Relaxed structures: Pca21 ZrO2(110) on Pnma K2SO4(010)

2 cells of ZrO2(110) on 1 of K2SO4(010), with [1-10] along [100]; the film is strained by +0.9% and −2.5% in the plane and +0.7% along its normal. The learned potential PET-MAD placed the film on the substrate, for up to three pairs of terminations. DFT then relaxed up to 6 Å on each side of the interface, with the rest of the substrate held and the rest of the film rigid, and the same atoms of each slab alone.

The interface (28 K, 136 O, 14 S and 40 Zr atoms), relaxed in r2SCAN+rVV10:
218
Lattice="7.3753 0 0 0 9.9218 0 0 0 51.2" pbc="T T F"
O 2.382 1.346 6.689
O 6.072 3.617 6.687
K 4.981 1.244 7.69
K 1.297 3.714 7.695
O 0.308 0.713 7.816
S 1.793 0.662 7.845
O 3.998 4.25 7.812
S 5.483 4.301 7.842
O 5.931 5.722 7.895
O 2.242 9.162 7.898
K 3.595 6.927 8.017
K 7.28 7.959 8.021
O 2.264 1.343 9.095
O 5.953 3.622 9.094
O 1.419 6.358 9.44
O 5.102 8.534 9.439
O 5.206 0.654 10.718
K 0.122 1.996 10.681
K 3.811 2.965 10.682
O 1.518 4.308 10.71
S 1.961 5.723 10.672
O 3.436 5.821 10.669
K 6.139 5.846 10.734
K 2.447 9.035 10.734
O 7.12 9.058 10.669
S 5.646 9.16 10.674
O 1.419 6.425 11.865
O 5.104 8.455 11.864
O 2.238 1.477 12.344
O 5.925 3.484 12.344
O 0.246 0.832 13.553
S 1.719 0.795 13.553
K 4.94 0.895 13.553
K 1.252 4.066 13.553
O 3.933 4.128 13.553
S 5.407 4.166 13.553
O 5.897 5.567 13.553
K 3.598 6.963 13.553
K 7.286 7.92 13.553
O 2.209 9.316 13.553
O 2.238 1.477 14.761
O 5.925 3.484 14.761
O 1.45 6.438 15.182
O 5.138 8.445 15.182
O 5.166 0.606 16.39
K 0.09 2.002 16.39
K 3.777 2.959 16.39
O 1.478 4.355 16.39
S 1.969 5.756 16.39
O 3.442 5.793 16.39
K 6.123 5.856 16.39
K 2.436 9.027 16.39
S 5.656 9.127 16.39
O 7.13 9.089 16.39
O 1.45 6.438 17.599
O 5.138 8.445 17.599
O 2.238 1.477 18.021
O 5.925 3.484 18.021
O 0.246 0.832 19.229
S 1.719 0.795 19.229
K 4.94 0.895 19.229
K 1.252 4.066 19.229
O 3.933 4.128 19.229
S 5.407 4.166 19.229
O 5.897 5.567 19.229
K 3.598 6.963 19.229
K 7.286 7.92 19.229
O 2.209 9.316 19.229
O 2.238 1.477 20.437
O 5.925 3.484 20.437
O 5.011 8.485 20.949
O 1.423 6.406 21.099
K 0.071 2.013 21.994
K 3.836 2.945 21.953
K 6.165 6.025 21.975
K 2.369 8.88 22.013
O 7.066 9.154 22.015
O 5.132 0.708 22.064
O 1.544 4.19 22.058
O 3.504 5.634 22.053
S 5.596 9.21 22.118
S 2.035 5.595 22.198
O 5.115 8.615 23.38
O 1.624 6.103 23.521
O 5.798 3.541 23.754
O 1.479 1.167 24.091
O 5.797 5.861 24.476
O 1.82 8.73 24.515
S 5.617 4.471 24.888
K 5.241 1.184 25.013
S 1.603 0.118 25.114
K 1.768 3.574 25.051
K 3.908 7.307 25.442
O 4.275 4.262 25.486
K 0.358 7.067 25.848
O 0.324 0.067 25.914
O 6.722 4.159 25.876
O 2.774 0.458 25.979
O 5.224 0.982 27.621
O 5.245 5.908 27.618
O 2.396 7.964 27.58
O 2.324 3.012 27.653
O 5.121 8.483 27.741
O 5.111 3.465 28.013
Zr 6.835 4.639 28.047
Zr 3.408 9.676 28.035
Zr 6.858 9.746 28.01
Zr 3.462 4.591 28.076
O 1.384 5.512 28.086
O 1.41 0.45 28.476
O 7.268 7.885 28.822
O 7.268 2.877 28.987
Zr 1.745 7.218 29.411
Zr 5.256 7.202 29.371
Zr 1.733 2.235 29.528
Zr 5.244 2.188 29.539
O 3.544 5.944 29.696
O 3.565 0.982 29.764
O 3.46 8.442 29.831
O 6.382 0.421 29.866
O 3.423 3.482 29.898
O 6.439 5.456 29.851
O 1.406 5.963 31.223
O 1.392 0.995 31.276
O 5.874 2.933 31.322
O 5.872 7.858 31.275
O 1.264 3.482 31.422
O 1.271 8.429 31.392
Zr 3.119 4.754 31.549
Zr 3.116 9.682 31.542
Zr 6.969 4.731 31.685
Zr 6.965 9.651 31.693
O 4.953 0.428 32.179
O 4.955 5.389 32.187
O 3.442 2.904 32.605
O 3.442 7.865 32.605
Zr 1.454 2.247 33.138
Zr 1.454 7.208 33.138
Zr 5.26 2.247 33.263
Zr 5.26 7.208 33.263
O 7.129 0.994 33.385
O 7.129 5.955 33.385
O 2.522 0.423 33.483
O 6.992 3.473 33.518
O 2.522 5.384 33.483
O 6.992 8.434 33.518
O 4.946 1 34.944
O 4.946 5.961 34.944
O 2.039 2.904 34.978
O 2.039 7.865 34.978
O 4.807 3.48 35.077
O 4.807 8.441 35.077
Zr 6.679 4.726 35.2
Zr 6.679 9.687 35.2
Zr 3.107 4.725 35.322
Zr 3.107 9.686 35.322
O 1.121 0.423 35.855
O 1.121 5.384 35.855
O 6.981 2.904 36.282
O 6.981 7.865 36.282
Zr 4.993 2.247 36.815
Zr 4.993 7.208 36.815
Zr 1.424 2.247 36.94
Zr 1.424 7.208 36.94
O 3.294 0.994 37.061
O 3.294 5.955 37.061
O 6.061 0.423 37.16
O 3.156 3.473 37.195
O 6.061 5.384 37.16
O 3.156 8.434 37.195
O 1.11 1 38.621
O 1.11 5.961 38.621
O 5.579 2.904 38.655
O 5.579 7.865 38.655
O 0.971 3.48 38.754
O 0.971 8.441 38.754
Zr 2.843 4.726 38.877
Zr 2.843 9.687 38.877
Zr 6.647 4.725 38.998
Zr 6.647 9.686 38.998
O 4.66 0.423 39.532
O 4.66 5.384 39.532
O 3.142 2.908 39.953
O 3.142 7.869 39.953
Zr 1.127 2.222 40.433
Zr 1.127 7.183 40.433
Zr 4.988 2.269 40.578
Zr 4.988 7.23 40.578
O 6.823 0.994 40.723
O 6.823 5.955 40.723
O 2.238 0.436 40.838
O 2.238 5.397 40.838
O 6.718 3.472 40.893
O 6.718 8.433 40.893
O 4.64 1.025 42.269
O 1.697 2.956 42.279
O 4.64 5.986 42.269
O 1.697 7.917 42.279
O 4.561 3.483 42.392
O 4.561 8.444 42.392
Zr 2.863 4.724 42.696
Zr 6.371 4.742 42.7
Zr 2.863 9.685 42.696
Zr 6.371 9.703 42.7
O 0.848 0.467 43.172
O 0.848 5.428 43.172
O 6.715 3.021 43.932
O 6.715 7.982 43.932
Zr 4.667 2.174 44.04
Zr 4.667 7.135 44.04
Zr 1.29 2.276 44.068
Zr 1.29 7.237 44.068
O 2.976 1.027 44.286
O 2.976 5.988 44.286
O 5.742 0.571 44.486
O 2.884 3.437 44.515
O 5.742 5.532 44.486
O 2.884 8.398 44.515

The strained slab of Pca21 ZrO2(110) alone (80 O and 40 Zr atoms), relaxed in r2SCAN+rVV10:
120
Lattice="7.3753 0 0 0 9.9218 0 0 0 30.24" pbc="T T F"
O 5.22 0.946 6.676
O 2.35 3.036 6.708
O 5.219 5.907 6.676
O 2.35 7.996 6.708
O 5.112 3.493 6.906
O 5.112 8.454 6.906
Zr 3.422 4.641 7.138
Zr 6.811 4.739 7.11
Zr 3.422 9.602 7.138
Zr 6.811 9.699 7.11
O 1.379 0.531 7.27
O 1.379 5.491 7.27
O 7.244 2.937 8.01
O 7.244 7.897 8.009
Zr 1.719 2.247 8.493
Zr 5.231 2.229 8.486
Zr 1.719 7.207 8.494
Zr 5.231 7.19 8.487
O 3.537 0.985 8.792
O 3.537 5.947 8.792
O 6.4 0.458 8.906
O 3.446 3.488 8.92
O 6.4 5.419 8.906
O 3.446 8.449 8.92
O 1.376 0.983 10.294
O 5.856 2.9 10.35
O 1.376 5.944 10.294
O 5.856 7.861 10.35
O 1.265 3.464 10.468
O 1.265 8.425 10.468
Zr 3.104 4.736 10.606
Zr 3.104 9.697 10.606
Zr 6.96 4.69 10.749
Zr 6.96 9.651 10.749
O 4.948 0.411 11.237
O 4.948 5.372 11.237
O 3.432 2.891 11.656
O 3.432 7.852 11.656
Zr 1.443 2.234 12.189
Zr 1.443 7.194 12.189
Zr 5.25 2.234 12.314
Zr 5.25 7.195 12.314
O 7.119 0.981 12.435
O 7.119 5.942 12.435
O 2.512 0.41 12.534
O 2.512 5.371 12.534
O 6.982 3.46 12.569
O 6.982 8.421 12.569
O 4.935 0.987 13.995
O 2.029 2.891 14.029
O 4.935 5.948 13.995
O 2.029 7.852 14.029
O 4.796 3.467 14.128
O 4.796 8.428 14.128
Zr 6.668 4.713 14.251
Zr 6.668 9.674 14.251
Zr 3.097 4.712 14.372
Zr 3.097 9.673 14.372
O 1.111 0.41 14.906
O 1.111 5.371 14.906
O 6.971 2.891 15.333
O 6.971 7.852 15.333
Zr 4.983 2.234 15.866
Zr 4.983 7.194 15.866
Zr 1.414 2.234 15.99
Zr 1.414 7.195 15.99
O 3.283 0.981 16.112
O 3.283 5.942 16.112
O 6.051 0.41 16.211
O 3.146 3.46 16.245
O 6.051 5.371 16.211
O 3.146 8.421 16.245
O 1.1 0.987 17.671
O 5.568 2.891 17.705
O 1.1 5.948 17.671
O 5.568 7.852 17.705
O 0.961 3.467 17.805
O 0.961 8.428 17.805
Zr 2.833 4.713 17.927
Zr 2.833 9.674 17.927
Zr 6.637 4.712 18.049
Zr 6.637 9.673 18.049
O 4.65 0.41 18.583
O 4.65 5.371 18.583
O 3.132 2.895 19.004
O 3.132 7.856 19.004
Zr 1.117 2.209 19.484
Zr 1.117 7.17 19.484
Zr 4.978 2.256 19.628
Zr 4.978 7.216 19.628
O 6.813 0.981 19.774
O 6.813 5.942 19.774
O 2.228 0.423 19.888
O 6.708 3.459 19.944
O 2.228 5.384 19.888
O 6.708 8.42 19.944
O 4.63 1.012 21.319
O 1.687 2.943 21.329
O 4.63 5.973 21.319
O 1.687 7.904 21.329
O 4.55 3.47 21.442
O 4.55 8.431 21.442
Zr 2.853 4.711 21.747
Zr 2.853 9.672 21.747
Zr 6.361 4.729 21.751
Zr 6.361 9.69 21.751
O 0.838 0.454 22.223
O 0.838 5.415 22.223
O 6.705 3.008 22.983
O 6.705 7.969 22.983
Zr 4.657 2.161 23.091
Zr 1.28 2.263 23.118
Zr 4.657 7.122 23.091
Zr 1.28 7.224 23.118
O 2.966 1.014 23.337
O 2.966 5.975 23.337
O 5.732 0.558 23.537
O 5.732 5.519 23.537
O 2.874 3.424 23.566
O 2.874 8.385 23.566

The interface (28 K, 136 O, 14 S and 40 Zr atoms), relaxed in r2SCAN+rVV10:
218
Lattice="7.3753 0 0 0 9.9218 0 0 0 51.84" pbc="T T F"
O 2.382 1.346 6.593
O 6.072 3.617 6.591
K 4.981 1.244 7.594
K 1.297 3.714 7.6
O 0.308 0.713 7.721
S 1.793 0.662 7.749
O 3.998 4.25 7.716
S 5.483 4.301 7.747
O 5.931 5.722 7.8
O 2.242 9.162 7.803
K 3.595 6.927 7.921
K 7.28 7.959 7.925
O 2.264 1.343 9
O 5.953 3.622 8.998
O 1.419 6.358 9.345
O 5.102 8.534 9.343
O 5.206 0.654 10.622
K 0.122 1.996 10.586
K 3.811 2.965 10.587
O 1.518 4.308 10.614
S 1.961 5.723 10.577
O 3.436 5.821 10.574
K 6.139 5.846 10.638
K 2.447 9.035 10.638
O 7.12 9.058 10.573
S 5.646 9.16 10.578
O 1.419 6.425 11.769
O 5.104 8.455 11.769
O 2.238 1.477 12.249
O 5.925 3.484 12.249
O 0.246 0.832 13.457
S 1.719 0.795 13.457
K 4.94 0.895 13.457
K 1.252 4.066 13.457
O 3.933 4.128 13.457
S 5.407 4.166 13.457
O 5.897 5.567 13.457
K 3.598 6.963 13.457
K 7.286 7.92 13.457
O 2.209 9.316 13.457
O 2.238 1.477 14.665
O 5.925 3.484 14.665
O 1.45 6.438 15.087
O 5.138 8.445 15.087
O 5.166 0.606 16.295
K 0.09 2.002 16.295
K 3.777 2.959 16.295
O 1.478 4.355 16.295
S 1.969 5.756 16.295
O 3.442 5.793 16.295
K 6.123 5.856 16.295
K 2.436 9.027 16.295
S 5.656 9.127 16.295
O 7.13 9.089 16.295
O 1.45 6.438 17.503
O 5.138 8.445 17.503
O 2.238 1.477 17.925
O 5.925 3.484 17.925
O 0.246 0.832 19.133
S 1.719 0.795 19.133
K 4.94 0.895 19.133
K 1.252 4.066 19.133
O 3.933 4.128 19.133
S 5.407 4.166 19.133
O 5.897 5.567 19.133
K 3.598 6.963 19.133
K 7.286 7.92 19.133
O 2.209 9.316 19.133
O 2.238 1.477 20.341
O 5.925 3.484 20.341
O 1.43 6.456 20.921
O 5.129 8.399 20.875
K 0.062 2.014 21.8
O 3.499 5.711 21.924
K 6.171 5.915 21.906
O 5.135 0.628 21.962
K 3.812 2.951 21.994
O 1.527 4.288 21.985
K 2.433 8.924 21.963
O 7.129 9.147 22.017
S 5.653 9.15 22.049
S 2.031 5.689 22.054
O 1.609 6.288 23.346
O 5.168 8.541 23.309
O 6.167 3.545 23.569
O 1.7 1.333 23.657
O 5.703 5.735 24.481
O 2.093 9.06 24.594
K 5.163 1.194 24.703
S 5.573 4.288 24.711
S 1.684 0.517 24.881
K 1.469 3.764 24.865
O 4.169 3.869 24.858
K 7.313 7.692 25.065
K 3.762 7.231 25.428
O 0.331 0.526 25.512
O 2.677 1.129 25.813
O 6.403 3.928 25.92
O 5.228 0.388 27.054
O 4.615 5.513 27.216
O 0.335 6.684 27.593
Zr 3.204 0.248 27.784
Zr 6.523 5.166 27.821
Zr 7.035 0.292 27.902
O 1.11 4.175 27.922
O 4.065 2.823 28.041
O 3.894 8.297 27.997
O 1.345 9.005 27.963
O 1.223 1.583 28.113
Zr 3.091 4.531 28.111
O 6.47 8.865 29.382
O 6.323 3.891 29.454
Zr 0.757 7.582 29.488
O 3.673 0.71 29.625
O 6.386 1.409 29.637
O 3.435 5.865 29.555
O 6.183 6.383 29.643
Zr 0.769 2.761 29.68
Zr 4.501 7.686 29.767
Zr 4.683 2.553 29.965
O 2.672 3.473 30.129
O 2.538 8.238 30.412
O 1.042 5.767 30.691
O 1.143 0.927 30.842
Zr 6.536 0.112 31.362
Zr 6.441 5.189 31.351
Zr 2.869 0.131 31.49
Zr 2.873 5.206 31.487
O 4.741 3.905 31.611
O 4.792 8.846 31.577
O 0.185 3.369 31.685
O 0.181 8.263 31.656
O 4.65 1.399 31.769
O 4.598 6.376 31.752
O 2.581 3.904 33.148
O 2.581 8.865 33.148
O 7.05 0.848 33.182
O 7.05 5.808 33.182
O 2.442 1.423 33.281
O 2.442 6.384 33.281
Zr 4.314 2.669 33.404
Zr 4.314 7.63 33.404
Zr 0.743 2.668 33.525
Zr 0.743 7.629 33.525
O 6.131 3.327 34.059
O 6.131 8.288 34.059
O 4.617 0.847 34.486
O 4.617 5.808 34.486
Zr 2.629 0.19 35.019
Zr 2.629 5.151 35.019
Zr 6.435 0.19 35.143
Zr 6.435 5.151 35.143
O 0.929 3.898 35.265
O 0.929 8.859 35.265
O 0.792 1.416 35.398
O 3.697 3.327 35.364
O 0.792 6.377 35.398
O 3.697 8.288 35.364
O 6.121 3.904 36.824
O 6.121 8.865 36.824
O 3.214 0.848 36.858
O 3.214 5.808 36.858
O 5.982 1.423 36.958
O 5.982 6.384 36.958
Zr 0.479 2.669 37.08
Zr 0.479 7.63 37.08
Zr 4.283 2.668 37.202
Zr 4.283 7.629 37.202
O 2.296 3.327 37.736
O 2.296 8.288 37.736
O 0.781 0.847 38.163
O 0.781 5.808 38.163
Zr 6.168 0.19 38.695
Zr 6.168 5.151 38.695
Zr 2.599 0.19 38.82
Zr 2.599 5.151 38.82
O 4.469 3.898 38.942
O 4.469 8.859 38.942
O 7.237 3.327 39.041
O 7.237 8.288 39.041
O 4.332 1.416 39.075
O 4.332 6.377 39.075
O 6.738 0.852 40.544
O 2.309 3.886 40.493
O 6.738 5.813 40.544
O 2.309 8.847 40.493
O 2.133 1.416 40.598
O 2.133 6.377 40.598
Zr 4.05 2.644 40.742
Zr 4.05 7.605 40.742
Zr 0.411 2.639 40.849
Zr 0.411 7.6 40.849
O 5.809 3.311 41.489
O 5.809 8.272 41.489
O 4.308 0.781 41.803
O 4.308 5.742 41.803
Zr 2.327 0.166 42.305
Zr 2.327 5.127 42.305
Zr 6.114 0.237 42.644
O 0.63 3.898 42.555
Zr 6.114 5.198 42.644
O 0.63 8.859 42.555
O 3.305 3.193 42.709
O 3.305 8.154 42.709
O 0.542 1.398 42.773
O 0.542 6.359 42.773
O 2.976 0.598 44.173
O 5.654 1.722 44.197
O 2.976 5.559 44.173
O 5.654 6.682 44.197
Zr 0.115 2.78 44.264
Zr 0.115 7.741 44.264
Zr 3.657 2.37 44.435
O 6.176 4.217 44.416
Zr 3.657 7.331 44.435
O 6.176 9.178 44.416
O 1.847 2.881 45.258
O 1.847 7.842 45.258

The strained slab of Pca21 ZrO2(110) alone (80 O and 40 Zr atoms), relaxed in r2SCAN+rVV10:
120
Lattice="7.3753 0 0 0 9.9218 0 0 0 32" pbc="T T F"
O 5.059 0.412 6.861
O 5.059 5.372 6.861
O 0.781 1.706 7.725
Zr 3.237 4.885 7.665
O 0.783 6.667 7.726
Zr 3.237 9.845 7.665
Zr 6.804 0.296 7.843
Zr 6.804 5.257 7.843
O 1.252 4.181 7.916
O 1.251 9.142 7.916
O 3.91 3.108 7.955
O 3.91 8.068 7.955
O 6.37 3.887 9.334
O 6.37 8.847 9.334
O 3.605 0.719 9.4
O 3.605 5.679 9.4
O 6.284 1.422 9.549
Zr 0.807 2.718 9.477
O 6.284 6.383 9.549
Zr 0.807 7.679 9.477
Zr 4.586 2.654 9.797
Zr 4.586 7.615 9.797
O 2.608 3.255 10.324
O 2.608 8.216 10.324
O 1.102 0.815 10.613
O 1.103 5.776 10.614
Zr 6.496 0.166 11.258
Zr 6.496 5.127 11.258
Zr 2.866 0.166 11.368
Zr 2.866 5.127 11.368
O 4.781 3.902 11.512
O 4.781 8.863 11.512
O 4.606 1.408 11.62
O 0.168 3.324 11.569
O 4.606 6.369 11.62
O 0.168 8.285 11.569
O 2.58 3.904 13.037
O 2.58 8.865 13.037
O 7.048 0.848 13.071
O 7.048 5.809 13.071
O 2.441 1.424 13.17
O 2.441 6.384 13.17
Zr 4.313 2.67 13.293
Zr 4.313 7.631 13.293
Zr 0.742 2.669 13.415
Zr 0.742 7.629 13.415
O 6.13 3.328 13.949
O 6.13 8.289 13.949
O 4.616 0.848 14.375
O 4.616 5.809 14.375
Zr 2.627 0.19 14.908
Zr 2.627 5.151 14.908
Zr 6.434 0.191 15.033
Zr 6.434 5.152 15.033
O 0.928 3.899 15.154
O 0.928 8.86 15.154
O 0.791 1.417 15.288
O 3.696 3.328 15.253
O 0.791 6.378 15.288
O 3.696 8.289 15.253
O 3.213 0.848 16.748
O 6.119 3.904 16.714
O 3.213 5.809 16.748
O 6.119 8.865 16.714
O 5.98 1.424 16.847
O 5.98 6.384 16.847
Zr 0.477 2.67 16.97
Zr 0.477 7.631 16.97
Zr 4.281 2.669 17.092
Zr 4.281 7.629 17.092
O 2.294 3.328 17.625
O 2.294 8.289 17.625
O 0.78 0.848 18.052
O 0.78 5.809 18.052
Zr 6.167 0.19 18.585
Zr 6.167 5.151 18.585
Zr 2.598 0.191 18.709
Zr 2.598 5.152 18.709
O 4.467 3.899 18.831
O 4.467 8.86 18.831
O 7.235 3.328 18.93
O 7.235 8.289 18.93
O 4.33 1.417 18.965
O 4.33 6.378 18.965
O 6.736 0.852 20.433
O 2.307 3.887 20.383
O 6.736 5.813 20.433
O 2.307 8.848 20.383
O 2.132 1.417 20.488
O 2.132 6.378 20.488
Zr 4.049 2.645 20.632
Zr 4.049 7.606 20.632
Zr 0.41 2.64 20.739
Zr 0.41 7.601 20.739
O 5.808 3.312 21.379
O 5.808 8.273 21.379
O 4.306 0.782 21.693
O 4.306 5.743 21.693
Zr 2.325 0.167 22.195
Zr 2.325 5.128 22.195
O 0.629 3.898 22.445
O 0.629 8.859 22.445
Zr 6.112 0.237 22.534
Zr 6.112 5.198 22.534
O 3.304 3.194 22.598
O 3.304 8.155 22.598
O 0.541 1.399 22.662
O 0.541 6.36 22.662
O 2.975 0.599 24.062
O 5.652 1.722 24.087
O 2.975 5.56 24.062
O 5.652 6.683 24.087
Zr 0.114 2.781 24.153
Zr 0.114 7.742 24.153
Zr 3.655 2.37 24.324
O 6.175 4.217 24.305
Zr 3.655 7.331 24.324
O 6.175 9.178 24.305
O 1.845 2.881 25.148
O 1.845 7.842 25.148
